Relaxed crystal structures

AcPtI (P-3m1), relaxed in r2SCAN:
{"group": "P-3m1", "cell": {"a": 4.556, "c": 12.123}, "sites": [["Pt", "2d", "1/3", "2/3", 0.0295], ["Ac", "2c", 0, 0, 0.1641], ["I", "2d", "1/3", "2/3", 0.6515]]}

LaPtI (P-3m1), no spin, relaxed in r2SCAN:
{"group": "P-3m1", "cell": {"a": 4.42, "c": 11.974}, "sites": [["Pt", "2d", "1/3", "2/3", 0.0373], ["La", "2c", 0, 0, 0.1653], ["I", "2d", "1/3", "2/3", 0.6543]]}

CdPt2Se3 (P-3m1), relaxed in r2SCAN:
{"group": "P-3m1", "cell": {"a": 7.438, "c": 5.301}, "sites": [["Cd", "2d", "1/3", "2/3", 0.3495], ["Pt", "1a", 0, 0, 0], ["Pt", "3e", 0.5, 0, 0], ["Se", "6i", 0.1733, 0.8267, 0.7586]]}
